Relaxed structures: amorphous SiO2/HfO2 with an oxide layer of 75% Nb and 25% Sm

Each slab has the added oxide between SiO2 below and HfO2 above. Learned potentials melted, quenched and relaxed it. DFT then relaxed only its middle, for up to 12 steps.

A slab (Hf24Nb6O114Si24Sm2), relaxed in r2SCAN:
170
Lattice="10.5 0 0 0 10.5 0 0 0 30" pbc="T T F"
O 3.287 2.171 5.421
O 3.533 9.895 5.365
O 1.272 0.677 5.454
O 3.229 7.18 5.714
O 9.991 2.781 5.808
O 2.45 4.68 5.931
Si 2.821 0.724 5.968
O 5.011 3.895 6.108
O 9.232 0.253 6.157
Si 0.002 1.269 6.215
O 7.404 2.807 6.264
Si 3.462 3.5 6.327
Si 3.416 8.642 6.395
Si 2.376 6.126 6.626
Si 8.826 3.444 6.736
O 8.62 5.064 6.834
O 0.836 6.633 6.788
Si 6.089 3.212 7.112
O 1.993 8.897 7.191
O 4.726 8.61 7.328
O 7.237 9.408 7.282
O 6.768 6.92 7.528
Si 8.752 9.887 7.456
O 3.221 0.674 7.574
O 9.786 8.64 7.629
Si 0.744 7.982 7.718
O 0.48 1.343 7.774
O 5.498 1.942 7.934
O 3.233 3.182 7.927
Si 6.188 8.374 7.946
Si 7.53 5.58 7.95
O 3.021 6.167 8.14
O 6.457 4.384 8.163
O 9.069 2.975 8.277
Si 3.953 1.817 8.476
O 8.807 0.345 8.776
Si 9.789 1.639 8.835
O 1.067 7.581 9.251
O 8.02 6 9.464
Si 2.281 6.545 9.56
O 6.297 8.079 9.617
O 3.898 1.689 10.051
O 1.624 5.163 10.092
O 10.454 1.968 10.207
Si 7.039 6.838 10.477
O 3.237 7.227 10.694
O 3.853 9.761 10.906
O 6.028 5.712 11.191
Si 3.522 0.779 11.331
O 3.673 4.293 11.367
Si 2.052 4.592 11.543
O 1.938 0.831 11.581
Si 0.665 1.815 11.612
O 7.98 7.463 11.681
Si 3.572 8.421 11.766
O 1.161 3.311 12.015
Si 5.056 4.781 12.136
O 10.062 1.081 12.483
O 1.714 5.828 12.583
O 4.987 8.169 12.556
O 4.285 1.273 12.651
O 5.665 3.433 12.866
O 2.499 8.627 12.972
O 9.576 5.83 13.339
O 4.535 5.724 13.438
Nb 8.7 7.611 13.458
O 8.791 9.502 13.56
Si 4.634 2.452 13.698
Si 0.649 6.127 13.739
Si 5.249 7.158 13.799
Si 9.562 0.443 13.871
O 6.918 6.964 13.982
O 3.289 3.308 14.146
O 0.29 7.718 14.17
O 8.705 1.615 14.515
O 0.416 0.02 14.696
Nb 1.892 9.359 14.694
O 3.381 10.409 14.978
O 5.258 1.949 15.115
O 1.208 5.507 15.105
O 7.347 3.931 15.197
O 4.91 7.56 15.323
O 0.393 3.123 15.436
Nb 8.909 3.167 15.722
Nb 2.157 3.715 15.662
O 8.437 7.848 15.662
O 6.309 9.749 15.991
Nb 4.825 0.254 16.348
Nb 6.624 7.663 16.303
O 1.819 8.52 16.313
Sm 10.465 6.973 16.512
O 2.859 2.291 16.643
Sm 5.487 3.85 16.586
O 3.214 4.971 16.669
O 9.247 5.021 16.745
O 6.606 5.896 16.898
O 8.383 2.054 17.006
O 4.057 9.407 17.296
O 4.816 1.227 18.06
O 6.628 8.048 18.174
O 1.447 7.003 18.361
O 6.898 3.629 18.454
O 1.664 3.737 18.532
O 9.236 7.265 18.528
Hf 8.262 5.259 18.555
O 4.054 7.094 18.634
Hf 2.735 8.719 18.633
O 9.568 0.121 18.731
O 2.052 0.195 18.658
O 7.052 0.218 18.719
O 4.282 3.815 18.66
Hf 2.902 2.061 18.757
Hf 2.891 5.406 18.844
O 9.409 3.622 18.86
Hf 8.229 1.896 19.021
Hf 8.168 9.098 19.125
O 6.676 5.695 19.896
Hf 0.496 0.2 20.143
Hf 5.551 0.349 20.078
Hf 5.625 3.827 20.13
Hf 0.206 7.122 20.128
Hf 5.479 7.338 20.053
Hf 0.373 3.704 20.176
O 1.403 8.816 20.227
O 4.146 9.144 20.241
O 1.493 1.989 20.325
O 6.714 2.053 20.436
O 1.478 5.48 20.382
O 4.157 1.927 20.502
O 9.387 5.507 20.509
O 6.703 8.974 20.518
O 9.501 1.877 20.639
O 4.202 5.469 20.585
O 9.44 8.877 20.65
O 0.072 0.214 22.236
O 5.32 0.224 22.222
O 0.074 3.716 22.239
O 5.321 3.721 22.223
O 0.073 7.218 22.24
O 5.322 7.223 22.219
O 2.793 0.218 22.418
O 8.046 0.227 22.429
O 2.796 3.721 22.421
O 8.047 3.724 22.428
O 2.793 7.221 22.416
O 8.05 7.226 22.428
Hf 3.913 1.971 22.704
Hf 9.164 1.974 22.723
Hf 3.912 5.473 22.703
Hf 9.165 5.474 22.724
Hf 3.912 8.971 22.701
Hf 9.164 8.977 22.722
Hf 1.331 0.217 23.816
Hf 6.572 0.226 23.811
Hf 1.333 3.718 23.818
Hf 6.574 3.725 23.811
Hf 1.332 7.219 23.818
Hf 6.574 7.226 23.808
O 0.041 1.968 24.192
O 2.483 1.967 24.235
O 5.283 1.977 24.179
O 7.724 1.977 24.246
O 0.036 5.466 24.196
O 2.479 5.472 24.236
O 5.281 5.478 24.177
O 7.721 5.476 24.24
O 0.037 8.974 24.195
O 2.481 8.966 24.236
O 5.281 8.975 24.175
O 7.721 8.977 24.241

A slab (Hf24Nb6O114Si24Sm2), relaxed in r2SCAN:
170
Lattice="10.5 0 0 0 10.5 0 0 0 30" pbc="T T F"
O 6.418 1.572 5.471
O 6.151 4.342 5.496
O 4.098 6.416 5.472
O 1.29 6.825 5.516
O 8.534 3.008 5.644
O 9.166 7.465 5.616
O 7.341 9.453 5.777
O 0.769 2.7 6.042
Si 6.956 3.012 6.04
O 6.619 6.899 6.048
O 4.811 10.078 6.036
O 10.021 4.987 6.105
Si 5.498 5.743 6.104
Si 6.309 0.128 6.23
Si 10.364 6.546 6.246
Si 2.75 7.057 6.211
Si 7.791 7.989 6.33
O 2.774 8.665 6.442
O 2.642 0.963 6.5
Si 9.867 3.431 6.451
Si 3.431 10.082 6.864
Si 2.055 2.389 6.999
O 3.116 3.634 7.019
O 5.06 5.32 7.61
O 2.64 6.227 7.604
O 6.863 2.955 7.673
O 6.517 0.387 7.815
O 10.346 6.828 7.857
O 8.091 8.083 7.938
O 9.66 3.035 8.026
Si 3.524 4.917 7.963
O 3.594 10.123 8.471
O 1.585 2.335 8.557
Si 6.589 1.735 8.7
Si 9.029 7.041 8.777
O 8.13 5.674 8.951
O 5.158 2.375 9.214
Si 0.069 2.397 9.251
O 3.536 4.467 9.514
O 9.898 0.992 9.827
O 7.445 1.531 10.016
Si 3.343 10.033 10.04
Si 4.83 3.676 10.118
O 9.824 7.599 10.081
O 6.017 4.744 10.253
Si 7.432 5.433 10.408
O 0.076 3.297 10.604
O 3.604 8.526 10.601
O 1.859 10.451 10.612
Si 8.575 0.64 10.746
O 4.37 0.53 10.784
O 8.161 9.568 10.797
O 7.277 6.956 10.97
O 8.348 4.511 11.369
Si 0.007 7.228 11.521
O 4.545 3.12 11.604
O 0.194 5.65 11.572
Si 9.914 4.263 11.737
Si 7.898 8.25 11.73
O 1.507 7.69 11.907
Si 4.192 1.603 11.982
Si 3.022 8.243 12.099
Si 1.798 0.276 12.232
O 8.511 1.129 12.314
O 2.632 1.653 12.463
O 9.311 7.836 12.469
O 6.731 8.621 12.789
O 0.357 0.303 12.875
O 4.2 7.498 12.939
O 2.764 9.629 12.91
O 5.176 1.023 13.123
O 10.078 3.868 13.297
Si 5.609 7.856 13.695
Nb 9.255 0.627 14.011
O 6.184 6.661 14.549
O 5.345 9.103 14.819
O 9.627 9.428 14.757
Nb 4.892 0.653 14.944
O 10.177 1.889 14.959
O 7.771 3.657 14.989
O 3.135 0.78 15.185
Nb 9.667 4.043 15.224
O 7.745 0.836 15.352
O 5.518 2.251 15.491
O 9.327 5.771 15.458
Sm 1.505 1.707 16.335
Sm 7.159 5.654 16.274
O 7.898 8.146 16.411
Nb 7.231 2.41 16.535
O 0.634 3.785 16.618
Nb 9.727 8.944 16.611
Nb 6.154 8.763 16.656
O 5.393 0.022 16.914
O 0.322 7.602 16.936
O 0.109 0.074 17.051
O 8.751 3.492 17.122
O 6.025 3.851 17.139
O 5.292 7.25 17.087
O 7.094 1.681 18.356
O 1.771 1.627 18.516
O 6.654 9 18.601
Hf 0.035 3.981 18.683
O 1.357 5.61 18.719
O 9.343 5.657 18.744
O 9.302 9.022 18.659
O 6.672 5.72 18.773
O 4.425 2.102 18.871
O 4.124 5.561 18.928
O 1.372 9.024 18.936
O 9.742 2.047 19.039
Hf 5.374 3.954 19.041
O 4.202 9.061 18.951
Hf 5.414 0.305 19.089
Hf 0.276 7.27 19.114
Hf 0.301 0.273 19.193
Hf 5.336 7.274 19.258
O 1.558 3.661 20.19
Hf 2.833 2.036 20.276
Hf 8.163 2.04 20.274
O 6.889 3.689 20.319
Hf 2.655 5.448 20.331
Hf 8.047 5.562 20.312
Hf 8.019 9.043 20.322
Hf 2.762 9.041 20.388
O 6.89 0.303 20.476
O 1.626 7.236 20.635
O 6.848 7.38 20.632
O 1.651 0.345 20.7
O 9.35 3.9 20.715
O 9.394 7.338 20.731
O 9.395 0.19 20.765
O 4.17 0.325 20.762
O 4.074 3.797 20.794
O 4.099 7.288 20.836
O 2.977 2.05 22.446
O 8.227 2.05 22.448
O 2.977 5.552 22.446
O 8.227 5.551 22.448
O 2.978 9.05 22.445
O 8.227 9.048 22.447
O 0.254 2.047 22.648
O 5.506 2.049 22.644
O 0.255 5.546 22.646
O 5.506 5.548 22.643
O 0.256 9.047 22.645
O 5.505 9.049 22.642
Hf 4.394 0.3 22.93
Hf 9.644 0.295 22.933
Hf 4.394 3.8 22.929
Hf 9.643 3.796 22.934
Hf 4.393 7.299 22.928
Hf 9.643 7.296 22.933
Hf 1.73 2.046 24.033
Hf 6.98 2.048 24.033
Hf 1.731 5.546 24.033
Hf 6.98 5.548 24.033
Hf 1.732 9.045 24.032
Hf 6.979 9.048 24.032
O 3.027 0.298 24.402
O 8.276 0.297 24.405
O 3.026 3.798 24.401
O 8.275 3.8 24.407
O 3.027 7.299 24.404
O 8.276 7.299 24.407
O 0.586 0.295 24.458
O 5.834 0.299 24.455
O 0.585 3.797 24.461
O 5.835 3.8 24.456
O 0.587 7.296 24.458
O 5.835 7.299 24.455

A slab (Hf24Nb6O114Si24Sm2), relaxed in r2SCAN:
170
Lattice="10.5 0 0 0 10.5 0 0 0 30" pbc="T T F"
O 5.259 4.156 5.444
O 2.559 4.74 5.375
O 4.433 6.752 5.388
O 10.474 4.151 5.712
Si 4.066 5.213 5.822
O 2.59 8.597 5.821
O 5.955 1.586 5.929
O 5.133 9.379 5.884
O 7.864 3.404 6.122
O 10.284 9.016 6.099
Si 4.122 8.143 6.227
Si 6.244 3.152 6.309
Si 1.242 4.993 6.326
O 0.971 6.608 6.357
O 7.634 10.082 6.386
Si 6.064 0.06 6.543
Si 1.165 8.214 6.529
Si 9.262 3.897 6.786
Si 8.955 9.348 7.025
O 3.843 5.244 7.421
O 9.126 5.378 7.428
O 8.441 7.936 7.599
O 4.256 7.725 7.826
O 5.896 3.523 7.854
O 1.379 4.453 7.878
O 5.434 0.229 8.042
O 9.848 2.943 8.001
O 1.408 8.662 8.062
O 6.817 6.023 8.202
O 9.446 10.3 8.239
Si 8.358 6.497 8.278
Si 3.867 6.323 8.615
Si 6.134 4.733 8.916
Si 0.545 3.571 8.975
O 2.588 6.695 9.465
Si 1.752 8.086 9.533
Si 5.814 0.099 9.602
O 7.265 0.865 9.632
O 4.853 5.482 9.615
Si 8.783 0.229 9.671
O 1.581 2.666 9.816
O 8.772 6.544 9.804
O 7.037 4.12 10.127
O 0.065 4.721 10.063
O 2.512 9.318 10.182
O 6.139 9.157 10.321
O 4.516 0.64 10.407
O 9.7 1.353 10.364
O 0.527 7.511 10.417
Si 10.124 6.182 10.598
O 8.668 9.444 10.671
Si 3.298 10.314 11.168
Si 1.786 2.459 11.431
Si 7.312 9.008 11.464
O 2.256 0.944 11.677
Si 7.018 3.75 11.705
Si 9.555 1.838 11.923
O 8.129 2.631 12.049
O 7.395 7.477 11.958
O 2.885 3.433 12.113
O 5.5 3.365 12.119
O 0.367 2.771 12.157
O 9.706 6.119 12.169
O 3.869 9.451 12.37
O 7.359 5.002 12.668
Si 8.207 6.348 12.741
O 7.048 9.85 12.835
O 9.616 0.602 12.911
Si 4.192 3.841 12.949
O 4.01 5.44 13.285
Sm 5.064 9.907 14.048
O 8.34 6.758 14.325
O 4.356 3.165 14.435
Sm 8.515 0.018 14.59
O 6.307 1.324 14.723
Nb 3.744 6.483 14.855
O 5.23 7.67 14.896
O 2.101 7.528 14.997
O 3.362 0.49 15.138
O 10.024 8.504 15.22
O 9.252 2.085 15.324
Nb 5.57 2.581 15.784
O 6.882 3.977 15.761
Si 1.005 8.283 15.929
O 6.673 9.552 15.919
O 9.55 4.956 16.003
Nb 9.185 6.729 15.995
O 3.95 5.378 16.16
Nb 8.569 3.231 16.471
O 1.51 9.629 16.6
Nb 2.52 0.775 16.723
Nb 6.024 8.136 16.814
O 1.083 1.89 16.952
O 7.636 6.977 17.045
O 0.417 7.162 17.013
O 4.234 1.959 17.12
O 7.258 1.952 17.133
O 4.23 7.965 17.261
O 9.289 3.209 18.338
O 6.372 8.749 18.593
O 2.634 0.51 18.722
O 5.819 3.309 18.924
O 9.357 8.46 18.936
O 9.317 0.783 19
Hf 0.555 2.007 19.026
O 2.275 5.862 18.969
O 9.307 5.94 18.961
O 5.818 6.211 19.017
O 2.212 8.373 18.983
O 5.837 0.755 19.085
O 2.374 3.037 19.059
Hf 3.864 7.139 19.142
Hf 7.516 1.94 19.202
Hf 4.188 2.063 19.302
Hf 0.549 7.247 19.285
Hf 7.695 7.249 19.339
Hf 5.817 4.673 20.424
O 4.221 8.679 20.435
Hf 2.37 9.813 20.429
Hf 9.368 9.852 20.447
O 0.419 3.431 20.479
Hf 2.321 4.514 20.466
Hf 9.311 4.617 20.468
Hf 5.906 9.839 20.476
O 7.669 3.455 20.57
O 0.743 0.74 20.728
O 4.133 3.487 20.778
O 0.574 8.703 20.774
O 7.605 8.669 20.789
O 4.046 0.704 20.925
O 7.608 0.708 20.921
O 0.569 5.956 20.921
O 4.038 5.96 20.891
O 7.596 5.963 20.933
O 2.347 4.823 22.574
O 5.848 4.824 22.574
O 9.349 4.823 22.573
O 2.349 10.072 22.576
O 5.847 10.073 22.575
O 9.35 10.073 22.576
O 2.348 2.098 22.768
O 5.848 2.099 22.77
O 9.346 2.099 22.767
O 5.848 7.35 22.769
O 9.347 7.349 22.767
O 2.347 7.35 22.766
Hf 0.596 0.984 23.057
Hf 4.097 0.983 23.058
Hf 7.597 0.984 23.059
Hf 0.597 6.234 23.056
Hf 4.097 6.235 23.056
Hf 7.597 6.235 23.057
Hf 2.348 3.57 24.157
Hf 5.848 3.57 24.157
Hf 9.348 3.57 24.157
Hf 2.348 8.819 24.158
Hf 5.849 8.82 24.159
Hf 9.349 8.819 24.159
O 0.597 4.864 24.53
O 4.097 4.864 24.53
O 7.599 4.863 24.53
O 0.599 10.114 24.533
O 4.098 10.114 24.534
O 7.597 10.112 24.533
O 0.597 2.423 24.58
O 4.098 2.423 24.583
O 7.597 2.422 24.586
O 0.598 7.672 24.582
O 4.097 7.672 24.582
O 7.598 7.671 24.584

A slab (Hf24Nb6O114Si24Sm2), relaxed in r2SCAN:
170
Lattice="10.5 0 0 0 10.5 0 0 0 30" pbc="T T F"
O 8.712 0.802 5.42
O 0.924 1.578 5.535
O 3.571 0.845 5.587
O 3.072 6.178 5.576
O 9.361 3.34 5.662
O 2.744 3.464 5.676
O 6.132 10.405 5.819
O 8.337 8.736 5.862
Si 9.87 1.815 6
O 0.664 5.128 5.984
O 4.128 8.732 6.046
Si 2.43 1.911 6.104
O 8.807 6.131 6.072
Si 2.249 4.91 6.225
Si 7.721 10.218 6.164
Si 4.583 10.281 6.345
Si 9.651 4.77 6.406
Si 3.612 7.319 6.632
Si 8.448 7.494 6.902
O 4.711 6.505 7.511
O 9.931 1.533 7.604
O 7.008 7.413 7.596
O 2.352 7.602 7.642
O 2.51 1.845 7.731
O 2.392 4.998 7.849
O 7.852 10.403 7.776
O 4.439 0.126 7.948
O 9.295 4.494 7.979
O 9.434 7.773 8.18
O 7.606 2.42 8.272
O 6.715 4.896 8.36
Si 6.062 6.389 8.371
Si 8.604 1.15 8.457
Si 3.667 1.329 8.75
Si 7.96 3.932 8.731
Si 2.115 6.365 8.681
O 4.771 2.489 9.126
O 0.631 6.288 9.342
Si 10.14 7.555 9.566
O 9.121 0.809 9.942
O 5.68 6.879 9.857
O 0.658 8.757 9.941
O 3.111 6.301 9.957
O 2.973 0.803 10.122
O 8.285 4.173 10.32
Si 5.162 2.992 10.627
O 5.13 4.585 10.632
O 8.935 7.548 10.638
Si 4.537 6.092 10.705
O 6.513 2.18 11.031
Si 9.721 0.891 11.439
Si 0.971 8.849 11.536
Si 3.132 0.231 11.616
O 0.141 2.209 11.623
O 2.571 9.218 11.712
O 4.24 2.666 11.914
Si 8.456 4.628 11.878
Si 7.969 7.61 11.94
O 6.546 8.291 11.885
O 0.098 10.15 11.965
O 4.633 0.105 12.212
O 4.207 6.541 12.21
O 10.029 4.629 12.31
O 7.803 6.029 12.306
O 0.79 7.482 12.296
O 8.421 0.98 12.414
Si 7.213 2.044 12.494
Si 0.381 3.301 12.798
O 7.741 3.527 12.835
O 2.488 1.067 12.89
O 1.836 3.824 13.111
O 8.733 8.45 13.139
Sm 2.113 6.038 13.245
Sm 4.854 8.533 13.189
Nb 4.142 1.749 13.579
O 6.25 1.573 13.728
O 10.153 2.675 14.146
Si 8.122 8.908 14.55
O 4.389 3.348 14.591
O 6.527 9.277 14.573
O 3.46 7.258 14.77
O 4.407 0.453 15.078
O 0.971 6.624 15.24
O 8.575 10.38 15.177
O 0.927 0.391 15.382
O 8.445 7.642 15.522
Nb 9.895 1.492 15.559
Nb 6.515 0.609 15.705
O 8.023 2.034 16.174
Nb 10.038 7.028 16.372
Nb 4.285 3.586 16.466
O 3.294 5.131 16.519
Nb 2.809 7.049 16.518
Hf 2.479 0.341 16.626
O 2.933 2.309 16.72
O 5.594 1.974 16.809
O 0.029 8.764 16.805
O 2.915 8.894 16.828
O 0.111 2.343 16.975
O 9.316 5.245 16.964
O 6.038 4.579 17.054
O 6.266 9.988 17.084
Hf 7.879 3.7 17.628
O 1.269 6.567 17.727
O 4.394 7.1 17.852
O 1.372 0.3 18.314
O 3.925 0.191 18.443
O 9.423 7.276 18.525
O 9.359 0.368 18.565
O 4.428 3.537 18.607
O 9.466 3.577 18.826
Hf 10.479 5.298 18.812
Hf 5.447 5.599 18.846
Hf 5.105 8.915 18.76
Hf 10.417 9.16 18.788
Hf 5.399 1.608 18.878
O 7.27 2.246 19.034
Hf 0.308 2.059 19.066
O 1.475 4.041 19.189
O 7.384 5.236 19.176
O 6.332 7.487 19.478
O 6.314 10.393 19.63
Hf 8.158 0.498 20.159
Hf 3.125 3.566 20.218
Hf 8.193 7.008 20.151
O 1.286 9.053 20.184
Hf 2.652 10.437 20.197
O 1.895 1.844 20.309
O 8.95 9.006 20.378
O 4.336 5.252 20.499
O 4.154 9.043 20.476
O 4.411 1.931 20.609
O 9.725 5.722 20.593
O 9.649 1.758 20.674
O 3.041 0.189 22.276
O 8.293 0.183 22.275
O 3.041 3.676 22.267
O 8.296 3.695 22.267
O 3.047 7.165 22.273
O 8.299 7.194 22.265
O 0.319 0.185 22.481
O 5.565 0.186 22.471
O 0.318 3.687 22.469
O 5.57 3.685 22.455
O 0.326 7.188 22.465
O 5.572 7.182 22.456
Hf 4.449 1.937 22.757
Hf 9.707 1.937 22.759
Hf 4.45 5.432 22.751
Hf 9.706 5.44 22.752
Hf 4.458 8.931 22.754
Hf 9.706 8.935 22.764
Hf 7.035 3.69 23.847
Hf 7.04 7.185 23.847
Hf 1.791 0.183 23.864
Hf 7.037 0.187 23.855
Hf 1.79 3.683 23.856
Hf 1.79 7.179 23.858
O 3.08 1.936 24.233
O 8.326 1.944 24.221
O 3.08 5.423 24.227
O 8.327 5.444 24.218
O 3.082 8.927 24.221
O 8.329 8.936 24.231
O 0.639 1.938 24.289
O 5.887 1.942 24.28
O 0.637 5.438 24.285
O 5.885 5.436 24.276
O 0.641 8.93 24.295
O 5.891 8.933 24.279

A slab (Hf24Nb6O114Si24Sm2), relaxed in r2SCAN:
170
Lattice="10.5 0 0 0 10.5 0 0 0 30" pbc="T T F"
O 4.519 5.859 5.362
O 6.736 7.377 5.501
O 4.384 8.617 5.464
O 4.951 3.143 5.697
O 8.844 5.83 5.839
O 5.227 0.574 5.899
Si 5.155 7.275 5.885
O 8.979 3.137 6.038
O 2.621 10.382 6.151
O 0.638 4.596 6.296
Si 4.517 4.554 6.353
Si 8.043 7.101 6.436
Si 4.161 9.939 6.37
O 8.569 0.456 6.545
O 9.036 8.365 6.498
O 1.422 2.11 6.606
Si 9.541 4.578 6.555
Si 5.426 1.963 6.714
O 3.075 4.313 7.046
Si 8.461 1.982 7.06
Si 1.598 0.597 7.187
Si 1.624 3.633 7.16
O 6.899 2.22 7.279
Si 9.264 9.726 7.334
O 0.322 10.137 7.379
O 5.689 4.797 7.46
O 5.017 7.252 7.512
O 7.51 6.721 7.933
O 4.37 9.854 8.01
O 4.508 1.939 8.068
O 9.303 4.631 8.188
Si 6.006 6.187 8.232
O 9.339 2.092 8.441
O 2.257 0.732 8.665
O 1.1 3.578 8.713
O 8.564 9.489 8.802
Si 3.866 0.668 8.851
Si 10.008 3.449 9.073
O 0.013 7.627 9.458
O 5.401 6.204 9.746
Si 9.19 8.515 9.953
O 2.633 6.596 10.058
O 2.081 9.129 10.086
Si 1.418 7.67 10.321
O 4.146 0.427 10.4
Si 4.168 6.796 10.647
O 8.066 7.561 10.645
O 10.029 3.32 10.708
O 4.338 8.389 10.981
Si 3.327 9.649 10.996
O 9.748 9.429 11.18
O 0.984 7.602 11.903
O 4.33 6.106 12.107
Si 7.744 7.395 12.243
Si 10.236 2.898 12.28
O 2.673 10.209 12.349
Si 10.314 8.592 12.473
O 0.802 1.667 12.639
O 7.065 5.959 12.622
O 8.738 2.5 12.814
O 6.517 8.275 12.826
O 9.113 7.701 13.07
O 0.193 4.176 13.184
Si 1.492 0.318 13.277
Nb 5.492 6.694 13.504
O 0.348 9.687 13.509
O 4.359 8.324 14.015
Si 8.036 2.831 14.228
O 6.729 3.779 14.195
O 2.285 0.302 14.714
Si 0.148 4.355 14.825
O 4.521 5.496 14.789
O 7.723 1.555 15.163
O 9.264 3.433 15.236
O 10.218 5.849 15.295
O 6.607 6.761 15.301
Nb 3.376 9.089 15.335
O 1.401 3.678 15.547
O 2.127 7.785 15.607
Nb 5.566 4.107 15.73
O 4.794 2.422 15.796
O 6.225 9.746 16.128
O 10.463 1.024 16.463
Sm 2.289 1.811 16.618
Nb 6.474 8.036 16.635
O 4.391 7.857 16.677
O 3.881 10.425 16.718
Nb 8.931 1.831 16.755
O 6.96 3.853 16.936
Hf 2.938 6.273 16.867
Hf 9.945 6.71 17.079
Hf 5.6 1.094 17.224
O 4.143 4.68 17.212
O 8.297 8.036 17.27
O 7.67 0.77 17.555
O 1.149 5.611 17.552
O 0.529 8.269 17.76
O 3.911 1.987 18.337
O 9.237 5.264 18.283
O 1.381 2.447 18.552
O 9.255 2.739 18.578
O 6.148 7.903 18.646
O 3.009 7.072 18.672
O 2.009 10.37 18.727
Sm 3.936 9.169 18.909
O 5.825 10.403 18.912
O 6.15 2.612 19.009
Hf 0.534 4.183 19.044
O 6.021 5.234 19.049
O 9.477 10.376 19.04
Hf 7.675 4.14 19.137
Hf 4.389 3.982 19.21
Nb 0.54 9.296 19.325
Hf 7.701 9.356 19.303
O 2.439 4.587 19.566
O 9.385 7.929 19.839
Hf 2.294 1.489 20.226
Hf 9.399 1.529 20.438
Hf 5.923 6.765 20.432
Hf 5.652 1.274 20.501
O 0.292 5.773 20.541
Hf 2.562 6.418 20.525
O 3.906 0.269 20.611
O 7.614 0.467 20.613
O 7.988 5.79 20.588
O 1.26 8.251 20.727
O 0.639 0.419 20.769
O 0.507 3.001 20.842
O 4.338 5.468 20.789
Si 9.394 6.594 20.771
O 4.215 7.972 20.837
O 4.155 2.785 20.877
O 7.933 3.087 20.862
O 7.243 8.345 20.935
O 2.425 1.764 22.527
O 5.917 1.762 22.528
O 9.412 1.761 22.529
O 2.421 7.02 22.502
O 5.915 7.015 22.506
O 9.413 7.016 22.503
O 2.421 4.29 22.712
O 5.917 4.288 22.723
O 9.418 4.287 22.718
O 2.424 9.547 22.7
O 5.926 9.545 22.703
O 9.421 9.545 22.701
Hf 0.67 3.176 23.01
Hf 4.169 3.172 23.014
Hf 7.666 3.174 23.015
Hf 0.672 8.43 22.981
Hf 4.173 8.428 22.982
Hf 7.672 8.427 22.985
Hf 2.425 0.506 24.105
Hf 5.924 0.506 24.107
Hf 9.422 0.506 24.106
Hf 2.421 5.768 24.091
Hf 5.917 5.768 24.098
Hf 9.419 5.768 24.093
O 0.671 1.801 24.48
O 4.171 1.8 24.489
O 7.666 1.802 24.49
O 0.671 4.62 24.527
O 4.166 4.618 24.535
O 7.669 4.621 24.533
O 0.668 7.06 24.452
O 4.167 7.06 24.46
O 7.666 7.06 24.461
O 0.673 9.858 24.519
O 4.175 9.856 24.519
O 7.676 9.857 24.524
